Relaxed structures from a DFT study of La on Al's site in ScAl7N8 (Cm)

They can include metastable forms and reference structures, such as a clean host or a free molecule. Learned potentials proposed many of the starting structures, and made any amorphous part.

A periodic cell (Al55LaN64Sc8), relaxed in r2SCAN:
128
Lattice="-10.0372 -6.3218 -0.0035 10.0372 -6.3218 0.0035 0.0141 -6.3218 10.9645" pbc="T T T"
Sc -4.988 -9.493 -0.002
Al 0.036 -9.487 0.027
N 1.977 -9.491 0.011
Sc -10.019 -6.322 0.001
N -7.946 -6.322 -0.001
Al -4.951 -6.322 0.017
N -3.003 -6.321 0.009
Al 5.034 -6.322 0.031
N 7.005 -6.321 0.032
Sc -4.988 -3.151 -0.002
Al 0.036 -3.157 0.027
N 1.976 -3.153 0.011
Al 2.6 -11.069 0.925
Al -2.459 -10.984 0.876
Al 7.578 -7.981 0.88
Al -7.437 -7.897 0.921
Al -2.46 -7.908 0.942
Al 2.525 -7.89 0.925
Al 2.525 -4.754 0.925
Al -2.46 -4.736 0.942
N -0.574 -10.979 1.007
N -0.571 -8.002 0.997
N -5.561 -7.812 0.969
N 4.386 -7.809 0.956
N -5.561 -4.832 0.968
N 4.386 -4.835 0.956
N -0.571 -4.641 0.998
N -0.574 -1.665 1.007
N -3.207 -10.778 2.563
N 6.831 -8.186 2.568
Al -5.044 -11.013 2.701
Al 0.168 -11.004 2.727
N 2.033 -11.002 2.723
Al -9.869 -7.962 2.723
N -8.004 -7.965 2.719
Al 4.994 -7.952 2.704
Al -4.994 -7.869 2.749
N -3.077 -7.829 2.749
Al -4.994 -4.776 2.748
N -3.077 -4.814 2.748
Al 0.051 -7.917 2.752
N 1.963 -7.908 2.762
Al 0.051 -4.727 2.752
N 1.963 -4.736 2.762
N -0.618 -9.497 3.532
N -5.671 -6.322 3.538
N 4.49 -6.322 3.528
N -0.618 -3.147 3.532
La -2.404 -12.642 3.65
Al 2.452 -12.644 3.639
Al 7.521 -9.57 3.605
Al -2.517 -9.395 3.601
Al 2.562 -6.322 3.629
N -0.06 -12.644 3.686
Al -7.436 -9.49 3.671
N -5.548 -9.462 3.686
Al 2.602 -9.476 3.674
N 4.49 -9.504 3.689
Al -2.427 -6.321 3.667
N -0.502 -6.322 3.669
Sc 4.992 -12.644 5.473
N -7.984 -9.471 5.485
Al -4.958 -9.485 5.513
N -2.997 -9.497 5.487
Sc -0.021 -9.495 5.481
N 2.053 -9.495 5.488
Al 5.079 -9.48 5.517
N 7.041 -9.469 5.491
Sc 10.016 -9.47 5.484
N -2.953 -6.322 5.483
Al 0.066 -6.322 5.508
N 2.04 -6.322 5.495
Al 0.197 -12.644 5.571
N 2.108 -12.644 5.558
Sc 4.908 -6.322 5.554
N -3.115 -12.644 5.814
Al 7.585 -11.086 6.428
Al -7.489 -11.027 6.439
Al 2.605 -11.032 6.45
Al -2.452 -7.88 6.424
Al 2.548 -7.939 6.442
Al 2.605 -14.256 6.45
Al -2.47 -14.222 6.514
N -0.572 -14.109 6.469
N -0.572 -11.178 6.468
Al -2.47 -11.065 6.514
N 4.48 -10.96 6.484
N -5.617 -10.931 6.498
N -5.558 -8.006 6.48
N 4.42 -8.035 6.501
N -0.561 -7.804 6.47
N -0.561 -4.84 6.47
Al -4.973 -14.254 8.244
Al 0.057 -14.204 8.232
N 1.962 -14.215 8.245
Al -9.988 -11.085 8.23
N -8.086 -11.08 8.245
Al 0.056 -11.083 8.231
N 1.961 -11.072 8.244
N 6.986 -11.053 8.242
Al -4.973 -11.033 8.244
Al 5.076 -11.044 8.241
Al -4.961 -7.922 8.237
N -3.052 -7.912 8.238
Al 0.049 -7.88 8.234
N 1.951 -7.886 8.248
N -3.069 -14.262 8.29
N -3.069 -11.025 8.29
N -0.613 -12.643 9.017
N -5.632 -9.475 9.043
N 4.405 -9.491 9.047
N -0.608 -6.322 9.039
Al -2.404 -15.808 9.127
N -0.493 -15.806 9.138
Al 2.525 -15.807 9.133
Al -7.432 -12.644 9.137
N -5.516 -12.644 9.14
Al -2.497 -12.643 9.125
Al 2.594 -12.644 9.141
N 4.515 -12.644 9.144
Al 7.547 -12.644 9.131
Al -2.405 -9.479 9.127
N -0.493 -9.481 9.138
Al 2.525 -9.481 9.133
N -2.905 -15.768 10.91
N -2.905 -9.518 10.911
Sc -0.018 -12.644 10.957
N 2.045 -12.644 10.952

A periodic cell (Al55LaN64Sc8, charge -2, atomic moments summing to 1 μB), relaxed in r2SCAN:
128
Lattice="-10.0372 -6.3218 -0.0035 10.0372 -6.3218 0.0035 0.0141 -6.3218 10.9645" pbc="T T T"
Sc -4.975 -9.499 0.012
Al 0.037 -9.489 0.025
N 1.973 -9.491 0.006
Al -4.959 -6.322 0.011
N -3.008 -6.322 0.003
Al 5.03 -6.322 0.045
N 7.002 -6.322 0.016
Al 0.037 -3.154 0.025
N 1.973 -3.152 0.006
Sc -4.975 -3.145 0.012
Al 2.582 -11.07 0.93
Al -2.451 -10.992 0.874
Al 7.586 -7.974 0.877
Al -7.455 -7.896 0.927
Al -2.47 -7.914 0.938
Al 2.523 -7.89 0.927
N 4.373 -7.816 0.949
Al 2.523 -4.754 0.927
N 4.373 -4.829 0.949
Al -2.47 -4.729 0.937
N -0.567 -10.979 0.986
N -0.584 -8.003 0.987
N -5.575 -7.809 0.966
N -5.575 -4.834 0.966
N -0.584 -4.641 0.987
N -0.567 -1.665 0.986
N -3.234 -10.702 2.497
N 6.803 -8.263 2.5
Al -5.052 -11.009 2.735
Al 0.088 -11.044 2.743
N 1.977 -11.023 2.721
Al 4.985 -7.956 2.738
Al -9.949 -7.921 2.74
N -8.061 -7.943 2.717
Al -5.005 -7.867 2.745
Al 0.029 -7.924 2.744
N 1.923 -7.923 2.748
N -3.087 -7.819 2.747
Al -5.004 -4.777 2.744
N -3.087 -4.825 2.746
Al 0.029 -4.72 2.744
N 1.924 -4.721 2.749
N 4.373 -6.322 3.431
N -0.633 -9.49 3.522
N -5.687 -6.322 3.533
N -0.633 -3.153 3.522
Al 2.438 -12.644 3.642
Al 7.509 -9.562 3.594
Al -2.528 -9.402 3.591
Al 2.527 -6.322 3.607
La -2.68 -12.644 3.694
N -0.183 -12.643 3.71
Al -7.469 -9.475 3.659
Al 2.568 -9.49 3.662
N 4.446 -9.539 3.67
N -5.592 -9.427 3.667
Al -2.437 -6.321 3.664
N -0.517 -6.322 3.664
Sc 4.98 -12.644 5.469
N -7.997 -9.48 5.479
Al -4.938 -9.545 5.478
N -2.966 -9.48 5.491
Sc -0.033 -9.484 5.47
N 2.04 -9.486 5.482
N 7.071 -9.485 5.495
Sc 10.004 -9.481 5.473
Al 5.099 -9.421 5.482
N -2.961 -6.322 5.479
Al 0.065 -6.322 5.504
N 2.01 -6.322 5.482
Sc 5.005 -6.321 5.464
Al 0.132 -12.644 5.559
N 2.083 -12.643 5.553
N -2.997 -12.644 5.976
Al 2.601 -14.263 6.436
Al 7.584 -11.091 6.424
Al -7.471 -11.041 6.421
Al 2.602 -11.024 6.436
Al -2.453 -7.874 6.421
Al 2.567 -7.924 6.425
Al -2.433 -14.237 6.538
N -0.53 -14.139 6.494
Al -2.433 -11.051 6.538
N -0.53 -11.148 6.494
N -5.62 -10.94 6.5
N 4.484 -10.941 6.465
N -5.553 -8.025 6.461
N 4.417 -8.025 6.503
N -0.563 -7.795 6.473
N -0.564 -4.848 6.472
Al -4.96 -14.25 8.223
Al 0.077 -14.212 8.24
N 1.979 -14.216 8.248
Al -9.979 -11.089 8.223
N -8.08 -11.082 8.239
Al 0.077 -11.076 8.24
N 1.979 -11.071 8.247
N 6.984 -11.057 8.237
Al -4.961 -11.038 8.224
Al 5.07 -11.034 8.229
Al -4.967 -7.931 8.224
N -3.053 -7.909 8.233
Al 0.058 -7.877 8.227
N 1.957 -7.883 8.242
N -3.059 -14.287 8.311
N -3.06 -11 8.311
N -0.604 -12.644 9.015
N -5.623 -9.48 9.05
N -0.61 -6.322 9.032
Al -2.397 -15.818 9.129
N -0.483 -15.814 9.136
Al 2.539 -15.811 9.131
Al -7.419 -12.644 9.128
N -5.507 -12.644 9.138
Al -2.498 -12.644 9.102
Al 2.606 -12.644 9.141
N 4.519 -12.644 9.137
Al 7.541 -12.644 9.126
Al -2.397 -9.47 9.128
N -0.482 -9.473 9.136
Al 2.539 -9.476 9.131
N 4.415 -9.485 9.054
N -2.893 -15.772 10.898
N 2.037 -12.644 10.947
N -2.893 -9.514 10.898
Sc -10.003 -12.644 10.958
N -7.931 -12.644 10.953
Sc -0.025 -12.644 10.959

A periodic cell (Al55LaN64Sc8, charge -1, atomic moments summing to 0.5 μB), relaxed in r2SCAN:
128
Lattice="-10.0372 -6.3218 -0.0035 10.0372 -6.3218 0.0035 0.0141 -6.3218 10.9645" pbc="T T T"
Al 0.035 -9.488 0.027
N 1.976 -9.488 0.009
Sc 5.052 -9.462 0.017
Sc -10.023 -6.318 -0.004
Al -4.96 -6.318 0.013
N -3.011 -6.326 0.011
Al 5.029 -6.324 0.034
N 7.001 -6.323 0.016
Al 0.036 -3.158 0.019
N 1.974 -3.153 0.004
Al 2.586 -11.069 0.926
Al -2.464 -10.999 0.893
Al 7.585 -7.979 0.859
Al -7.449 -7.895 0.919
Al -2.466 -7.915 0.943
Al 2.529 -7.886 0.931
Al 2.519 -4.752 0.92
N 4.377 -4.824 0.933
Al -2.466 -4.733 0.936
N -0.579 -10.978 0.997
N -0.579 -8.004 0.993
N -5.571 -7.809 0.968
N 4.383 -7.804 0.972
N -5.573 -4.831 0.965
N -0.579 -4.642 0.987
N -0.567 -1.667 0.987
N 6.826 -8.241 2.502
N -3.222 -10.78 2.564
Al -5.063 -10.999 2.685
Al 0.112 -11.035 2.737
N 1.99 -11.02 2.72
N -8.03 -7.953 2.716
Al -9.905 -7.948 2.724
Al -4.998 -7.87 2.747
Al 0.04 -7.921 2.749
Al -5.002 -4.779 2.741
N -3.084 -4.828 2.744
Al 0.037 -4.725 2.744
N 1.938 -4.722 2.748
N 1.943 -7.911 2.757
Al 5.003 -7.947 2.762
N -3.083 -7.837 2.75
N -0.627 -9.495 3.527
N -5.676 -6.325 3.534
N 4.423 -6.277 3.476
N -0.625 -3.152 3.522
Al 2.454 -12.644 3.636
Al 7.515 -9.574 3.591
Al -2.521 -9.414 3.6
Al 2.54 -6.311 3.616
La -2.549 -12.712 3.689
N -0.146 -12.659 3.694
Al -7.451 -9.484 3.664
Al 2.579 -9.487 3.662
N 4.456 -9.536 3.668
N -5.561 -9.45 3.679
Al -2.432 -6.329 3.663
N -0.512 -6.322 3.665
N 2.092 -12.639 5.547
Sc 4.99 -12.633 5.471
N -7.99 -9.475 5.481
Al -4.963 -9.5 5.509
N -2.997 -9.487 5.49
Sc -0.026 -9.489 5.473
N 2.041 -9.49 5.48
N 7.078 -9.479 5.493
Sc 10.004 -9.472 5.477
Al 5.106 -9.421 5.478
Sc 4.95 -6.405 5.502
N -2.957 -6.32 5.479
Al 0.066 -6.321 5.504
N 2.024 -6.325 5.487
Al 0.165 -12.64 5.56
N -3.066 -12.612 5.909
Al 2.596 -14.255 6.44
Al 7.591 -11.089 6.426
Al -7.465 -11.038 6.422
Al 2.609 -11.021 6.436
Al -2.457 -7.875 6.42
Al 2.539 -7.935 6.438
Al -2.458 -14.216 6.525
N -0.556 -14.117 6.48
N -0.552 -11.159 6.479
N -5.599 -10.95 6.477
Al -2.451 -11.041 6.535
N 4.489 -10.934 6.464
N -5.563 -8.004 6.474
N 4.391 -8.046 6.53
N -0.567 -7.801 6.469
N -0.557 -4.844 6.47
Al -4.972 -14.252 8.244
Al 0.063 -14.207 8.235
N 1.967 -14.213 8.243
Al -9.978 -11.086 8.223
N -8.076 -11.08 8.236
Al 0.066 -11.079 8.233
N 1.97 -11.073 8.239
Al -4.966 -11.037 8.222
Al 5.072 -11.035 8.228
N 6.983 -11.05 8.238
Al -4.966 -7.926 8.233
N -3.054 -7.91 8.233
Al 0.045 -7.877 8.23
N 1.944 -7.884 8.248
N -3.067 -14.272 8.303
N -3.065 -11.012 8.305
N -0.611 -12.642 9.016
N -5.627 -9.48 9.046
N 4.403 -9.489 9.049
N -0.612 -6.317 9.033
Al -2.401 -15.813 9.133
N -0.488 -15.811 9.136
Al 2.532 -15.806 9.13
Al -7.428 -12.643 9.131
N -5.513 -12.642 9.139
Al -2.5 -12.641 9.12
Al 2.6 -12.643 9.138
N 4.516 -12.642 9.137
Al 7.541 -12.639 9.122
Al -2.404 -9.476 9.125
N -0.491 -9.477 9.133
Al 2.526 -9.479 9.127
N -2.904 -15.78 10.915
N 2.042 -12.644 10.946
N -2.902 -9.521 10.897
Sc -4.971 -15.81 10.959
N -7.936 -12.642 10.956
Sc -0.02 -12.646 10.958

A periodic cell (Al55LaN64Sc8, charge +1, atomic moments summing to 0.8 μB), relaxed in r2SCAN:
128
Lattice="-10.0372 -6.3218 -0.0035 10.0372 -6.3218 0.0035 0.0141 -6.3218 10.9645" pbc="T T T"
Sc -5.002 -9.491 -0.002
Al 0.03 -9.484 0.021
N 1.969 -9.495 0.008
Sc -10.025 -6.319 0
N -7.958 -6.324 -0.001
Al -4.963 -6.326 0.017
N -3.012 -6.332 0.011
Al 5.023 -6.322 0.025
N 6.996 -6.33 0.032
Al 0.035 -3.161 0.026
N 1.975 -3.15 0.019
Al 7.574 -7.993 0.809
Al 2.584 -11.074 0.923
Al -2.461 -10.996 0.888
Al -7.442 -7.89 0.921
Al -2.457 -7.917 0.945
Al 2.501 -7.89 0.915
N 4.363 -7.81 0.94
Al -2.464 -4.75 0.934
Al 2.528 -4.753 0.932
N -0.578 -10.978 1.004
N -0.568 -8.001 0.998
N -5.569 -7.814 0.979
N -5.577 -4.837 0.973
N 4.397 -4.837 0.969
N -0.58 -4.637 1.001
N -0.596 -1.665 1.013
N 6.75 -8.298 2.495
N -3.165 -10.855 2.614
Al -5.026 -11.028 2.712
Al 0.142 -10.984 2.726
N 2.012 -11.022 2.731
Al -9.877 -7.973 2.716
Al 4.896 -7.968 2.695
N -8.022 -7.943 2.734
Al -5.005 -4.788 2.744
N -3.089 -4.832 2.74
Al -4.983 -7.879 2.75
N -3.071 -7.857 2.753
Al 0.053 -7.908 2.753
N 1.97 -7.911 2.762
Al 0.047 -4.727 2.752
N 1.958 -4.726 2.766
N -0.607 -9.48 3.54
N -5.655 -6.333 3.545
N 4.488 -6.337 3.53
N -0.637 -3.137 3.533
La -2.417 -12.808 3.556
Al 2.493 -12.639 3.648
Al 7.522 -9.63 3.63
Al -2.502 -9.425 3.62
Al 2.547 -6.318 3.636
N -0.122 -12.622 3.699
Al -7.431 -9.489 3.676
N -5.54 -9.472 3.681
Al 2.58 -9.487 3.68
N 4.472 -9.521 3.686
Al -2.425 -6.344 3.668
N -0.505 -6.316 3.671
Sc -0.008 -15.789 5.485
N 2.09 -12.64 5.545
Sc 5.004 -12.642 5.483
N -7.978 -9.469 5.484
Al -4.956 -9.481 5.516
N -2.998 -9.484 5.494
Sc -0.014 -9.483 5.489
N 2.057 -9.49 5.492
Al 5.061 -9.479 5.518
N 7.027 -9.463 5.481
N -2.948 -6.316 5.481
Al 0.064 -6.315 5.512
N 2.036 -6.317 5.497
Sc 4.928 -6.314 5.547
Al 0.178 -12.631 5.592
N -3.061 -12.636 5.724
Al 2.6 -14.251 6.45
Al 7.583 -11.084 6.433
Al -7.488 -11.027 6.439
Al -2.452 -7.873 6.428
Al 2.548 -7.93 6.443
Al -2.464 -14.216 6.505
N -0.573 -14.11 6.469
N -0.571 -11.164 6.478
Al -2.463 -11.059 6.489
Al 2.597 -11.029 6.453
N 4.471 -10.958 6.485
N -5.613 -10.934 6.492
N -5.563 -8.002 6.479
N 4.425 -8.02 6.495
N -0.563 -7.795 6.473
N -0.566 -4.829 6.468
Al -4.981 -14.25 8.244
Al 0.05 -14.203 8.238
N 1.953 -14.209 8.242
Al -9.994 -11.08 8.23
N -8.091 -11.078 8.242
Al 0.051 -11.077 8.241
N 1.954 -11.072 8.245
Al -4.979 -11.035 8.241
Al 5.065 -11.04 8.243
N 6.975 -11.047 8.241
Al -4.971 -7.92 8.238
N -3.06 -7.912 8.239
Al 0.046 -7.874 8.235
N 1.948 -7.884 8.249
N -3.075 -14.255 8.275
N -3.074 -11.036 8.268
N -0.619 -12.641 9.02
N -5.641 -9.477 9.036
N 4.398 -9.485 9.046
N -0.617 -6.316 9.041
Al -2.414 -15.804 9.13
N -0.503 -15.804 9.138
Al 2.515 -15.803 9.126
Al -7.439 -12.641 9.136
N -5.522 -12.642 9.141
Al -2.501 -12.644 9.124
Al 2.588 -12.64 9.14
N 4.508 -12.641 9.144
Al 7.538 -12.639 9.121
Al -2.414 -9.487 9.108
N -0.501 -9.474 9.144
Al 2.517 -9.48 9.132
N -2.918 -15.78 10.924
N -2.927 -9.541 10.898
Sc -0.019 -12.64 10.96
N 2.044 -12.636 10.953
Sc -5.001 -9.482 10.956

A periodic cell (Al27LaN32Sc4, charge +2, net moment 2 μB), relaxed in HSE06:
64
Lattice="-5.0116 6.3218 5.4805 5.0116 6.3218 -5.4805 -5.0257 6.3218 -5.484" pbc="T T T"
Al 0.134 10.938 -8.264
La -2.531 12.65 -7.525
N -0.647 9.498 -7.407
Al -2.526 9.351 -7.318
N -0.144 12.644 -7.284
Sc 4.99 6.322 -5.472
Al -4.991 9.492 -5.455
N -3.043 9.489 -5.472
Sc -0.028 9.509 -5.478
N 2.034 9.544 -5.527
Al -4.993 15.796 -5.454
N -3.044 15.798 -5.471
Al 0.022 6.321 -5.45
N 1.984 6.322 -5.409
N -3.058 12.644 -5.307
Al 2.555 8.005 -4.657
Al -2.473 7.88 -4.584
N -0.61 7.821 -4.534
N -5.614 7.993 -4.475
N -5.613 10.943 -4.464
Al -2.49 11.073 -4.478
N -0.593 11.167 -4.48
Al -2.489 14.214 -4.477
N -5.612 14.344 -4.465
N -5.614 17.295 -4.476
N 1.801 4.397 -2.906
N 1.793 8.266 -2.916
Al -0.089 4.669 -2.77
Al -4.875 8.028 -2.783
Al -0.1 7.974 -2.77
N -3.003 4.734 -2.744
N -3.001 7.911 -2.745
N -3.098 11.038 -2.682
Al -4.995 11.05 -2.713
Al 0.01 11.106 -2.712
Al -4.996 14.237 -2.713
N -3.099 14.25 -2.682
N -0.478 6.322 -1.95
Al -2.442 6.322 -1.853
N -5.658 9.467 -1.925
N -0.659 12.645 -1.906
Al -2.439 3.149 -1.825
N -0.553 3.124 -1.798
Al -2.439 9.495 -1.825
N -0.552 9.522 -1.8
Al -7.534 9.622 -1.831
Al -7.454 12.645 -1.821
N -5.54 12.643 -1.812
Al -2.533 12.644 -1.826
N -2.94 6.323 0.007
N -2.976 9.423 -0.048
Sc -5.036 9.459 0.005
N -7.999 12.644 -0.013
Sc -0.08 6.322 0.077
Al -4.871 6.323 0.151
Al -2.46 10.96 0.833
Al -7.484 11.086 0.899
N -5.622 11.145 0.948
Al -2.452 4.718 0.962
N -5.604 7.8 1.001
Al -2.453 7.928 0.963
N -3.095 4.819 2.747
N -3.094 7.824 2.748
Al -5 7.862 2.77

A periodic cell (Al27LaN32Sc4), relaxed in HSE06:
64
Lattice="-5.0116 6.3218 5.4805 5.0116 6.3218 -5.4805 -5.0257 6.3218 -5.484" pbc="T T T"
Al 0.147 11.011 -8.236
Al -2.544 9.41 -7.359
N -0.646 9.517 -7.414
La -2.447 12.644 -7.332
N -0.094 12.644 -7.283
Al 0.029 6.323 -5.465
Sc 4.974 6.323 -5.476
Al -4.991 9.481 -5.456
N -3.042 9.507 -5.485
Sc -0.022 9.51 -5.487
N 2.041 9.543 -5.533
Al -4.991 15.808 -5.456
N -3.042 15.781 -5.485
N 1.987 6.323 -5.44
N -3.155 12.644 -5.158
N -0.615 7.82 -4.563
Al -2.469 7.892 -4.595
Al 2.531 7.997 -4.606
N -5.61 7.989 -4.477
N -5.615 10.925 -4.462
N -0.595 11.179 -4.497
N -5.616 14.364 -4.462
N -5.61 17.3 -4.477
Al -2.504 11.073 -4.449
Al -2.504 14.215 -4.449
N 1.79 4.458 -2.916
N 1.79 8.187 -2.916
N -2.984 4.693 -2.781
Al -0.054 4.695 -2.789
Al -4.865 7.956 -2.756
N -2.984 7.952 -2.781
Al -0.054 7.95 -2.789
Al -4.993 11.032 -2.717
N -3.095 11.028 -2.658
Al 0.018 11.1 -2.726
Al -4.993 14.257 -2.717
N -3.095 14.261 -2.658
N -0.554 6.323 -1.961
Al -2.537 6.323 -1.87
N -5.658 9.45 -1.934
Al -7.555 9.557 -1.878
N -0.653 12.644 -1.924
N -0.54 3.125 -1.808
Al -2.422 3.163 -1.825
Al -2.423 9.482 -1.825
N -0.54 9.52 -1.808
Al -7.459 12.645 -1.825
N -5.542 12.645 -1.831
Al -2.531 12.644 -1.826
N -2.971 9.424 -0.053
N -2.895 6.323 0.049
Sc -5.034 9.458 -0.007
N -8.01 12.644 -0.018
Al -4.833 6.323 0.076
Sc -0.152 6.323 0.062
Al -2.481 10.971 0.875
Al -7.48 11.075 0.885
N -5.626 11.147 0.917
Al -2.451 4.707 0.97
N -5.606 7.788 0.984
Al -2.451 7.938 0.97
N -3.088 4.811 2.757
N -3.088 7.834 2.757
Al -4.993 7.867 2.754

A periodic cell (Al27LaN32Sc4, charge -1, net moment 1 μB), relaxed in HSE06:
64
Lattice="-5.0116 6.3218 5.4805 5.0116 6.3218 -5.4805 -5.0257 6.3218 -5.484" pbc="T T T"
Al 0.119 11.021 -8.243
Al -2.539 9.401 -7.378
N -0.646 9.506 -7.439
La -2.576 12.578 -7.28
N -0.173 12.635 -7.287
Al 0.036 6.321 -5.45
Sc 4.978 6.339 -5.48
Al -4.956 9.539 -5.484
N -3 9.504 -5.487
Sc -0.04 9.514 -5.506
N 2.023 9.546 -5.523
Al -4.984 15.787 -5.463
N -3.036 15.793 -5.475
N 1.996 6.325 -5.444
N -3.099 12.689 -5.057
N -0.611 7.827 -4.572
Al -2.469 7.892 -4.589
Al 2.544 8.004 -4.596
N -5.597 8.017 -4.501
N -0.58 11.176 -4.488
N -5.595 14.335 -4.488
N -5.591 17.298 -4.505
N -5.648 10.913 -4.426
Al -2.49 11.087 -4.438
Al -2.476 14.252 -4.418
N 1.798 4.402 -2.989
N 1.8 8.191 -2.91
N -3.009 4.703 -2.773
Al -4.919 7.947 -2.752
N -3.03 7.953 -2.789
Al -0.049 7.966 -2.804
Al -0.031 4.705 -2.732
Al -4.993 11.031 -2.707
Al 0.025 11.099 -2.721
Al -4.986 14.245 -2.743
N -3.093 11.023 -2.648
N -3.096 14.279 -2.635
N -0.613 6.372 -2.012
Al -2.54 6.338 -1.88
Al -7.542 9.548 -1.865
N -5.651 9.458 -1.908
N -0.652 12.645 -1.928
N -0.558 3.107 -1.816
Al -2.434 3.176 -1.812
Al -2.426 9.467 -1.84
N -0.542 9.523 -1.819
Al -7.447 12.638 -1.818
N -5.533 12.644 -1.819
Al -2.531 12.652 -1.832
N -2.946 9.407 -0.072
Sc -0.101 6.232 0.011
N -2.926 6.315 0.036
Sc -5.006 9.477 0.017
N -8.006 12.648 -0.016
Al -4.865 6.328 0.06
Al -2.455 10.963 0.844
Al -7.478 11.082 0.9
N -5.627 11.155 0.943
Al -2.471 4.712 0.978
N -5.581 7.809 0.99
Al -2.427 7.915 0.953
N -3.087 4.808 2.775
N -3.075 7.815 2.752
Al -4.982 7.868 2.753

A periodic cell (Al27LaN32Sc4, charge -2, net moment 2 μB), relaxed in HSE06:
64
Lattice="-5.0116 6.3218 5.4805 5.0116 6.3218 -5.4805 -5.0257 6.3218 -5.484" pbc="T T T"
Al 0.071 11.032 -8.234
Al -2.524 9.412 -7.364
N -0.638 9.499 -7.413
La -2.712 12.645 -7.272
N -0.212 12.644 -7.284
Sc 4.977 6.323 -5.48
Al -4.956 9.546 -5.483
N -3.005 9.501 -5.48
Sc -0.007 9.496 -5.483
N 2.051 9.562 -5.543
Al -4.956 15.743 -5.483
N -3.005 15.788 -5.479
Al 0.043 6.323 -5.438
N 2.004 6.323 -5.449
N -3.048 12.645 -4.972
N -0.618 7.82 -4.557
Al -2.471 7.889 -4.578
Al 2.565 8.012 -4.621
N -5.582 8.014 -4.519
N -5.623 10.939 -4.456
N -0.553 11.153 -4.478
N -5.623 14.35 -4.456
N -5.582 17.275 -4.519
Al -2.461 11.059 -4.416
Al -2.46 14.23 -4.415
N 1.799 4.383 -2.982
N 1.798 8.264 -2.983
N -3.048 4.699 -2.784
Al -0.031 4.699 -2.759
Al -4.941 7.935 -2.753
N -3.048 7.946 -2.784
Al -0.032 7.946 -2.76
Al -4.982 11.041 -2.733
Al 0.038 11.094 -2.718
Al -4.982 14.248 -2.733
N -3.091 11.004 -2.628
N -3.091 14.286 -2.628
N -0.669 6.323 -2.049
Al -2.559 6.323 -1.882
N -5.649 9.468 -1.933
Al -7.535 9.556 -1.884
N -0.647 12.644 -1.931
N -0.555 3.115 -1.821
Al -2.433 3.191 -1.827
Al -2.434 9.455 -1.827
N -0.556 9.53 -1.821
Al -7.435 12.645 -1.81
N -5.522 12.644 -1.813
Al -2.529 12.645 -1.845
N -2.962 9.405 -0.063
N -2.952 6.322 0.038
Sc -0.06 6.321 -0.02
Sc -5.02 9.47 -0.003
N -8.007 12.644 -0.013
Al -4.9 6.322 0.051
Al -2.446 10.955 0.859
Al -7.482 11.079 0.903
N -5.628 11.147 0.924
Al -2.447 4.73 0.965
N -5.564 7.813 1.003
Al -2.448 7.915 0.965
N -3.072 4.827 2.774
N -3.072 7.819 2.774
Al -4.973 7.873 2.762

A periodic cell (Al27LaN32Sc4, charge +1, net moment 1 μB), relaxed in HSE06:
64
Lattice="-5.0116 6.3218 5.4805 5.0116 6.3218 -5.4805 -5.0257 6.3218 -5.484" pbc="T T T"
Al 0.156 11.025 -8.227
N -0.644 9.532 -7.408
La -2.494 12.532 -7.409
Al -2.507 9.335 -7.302
N -0.166 12.657 -7.278
N -2.983 6.337 -5.495
Al 0.026 6.336 -5.46
Sc 4.995 6.341 -5.472
N -3.037 9.517 -5.48
Sc -0.012 9.52 -5.472
N 2.046 9.541 -5.517
Al -4.981 15.813 -5.451
N -3.039 15.8 -5.476
N 1.987 6.328 -5.426
Al -4.992 9.493 -5.446
N -3.105 12.657 -5.231
Al -2.461 7.897 -4.572
Al 2.547 8.004 -4.592
N -0.601 7.832 -4.541
N -5.602 8 -4.476
N -5.606 10.947 -4.463
Al -2.486 11.091 -4.451
N -0.588 11.184 -4.485
Al -2.493 14.227 -4.466
N -5.614 14.37 -4.458
N -5.608 17.314 -4.466
N 1.729 4.318 -2.992
N 1.83 8.147 -2.87
N -2.973 4.711 -2.764
Al -0.175 4.697 -2.779
N -2.995 7.95 -2.767
Al -0.036 7.961 -2.772
Al -4.883 7.965 -2.746
Al -4.989 11.046 -2.713
N -3.09 11.044 -2.664
Al 0.024 11.106 -2.717
Al -4.989 14.263 -2.715
N -3.094 14.263 -2.668
N -0.535 6.326 -1.952
Al -2.526 6.338 -1.854
N -5.649 9.471 -1.933
Al -7.542 9.557 -1.864
N -0.65 12.649 -1.911
N -0.545 3.127 -1.802
Al -2.436 3.156 -1.814
Al -2.423 9.487 -1.838
N -0.537 9.522 -1.799
Al -7.451 12.635 -1.822
N -5.537 12.659 -1.824
Al -2.526 12.656 -1.828
N -2.974 9.424 -0.051
N -2.911 6.329 0.044
Sc -5.042 9.462 -0.01
Al -4.859 6.333 0.077
Sc -0.124 6.337 0.07
Al -2.442 10.98 0.784
Al -7.489 11.084 0.885
N -5.628 11.155 0.921
Al -2.447 4.721 0.972
N -5.604 7.802 0.993
Al -2.449 7.931 0.964
N -3.083 4.807 2.76
N -3.093 7.836 2.753
Al -5.004 7.865 2.757
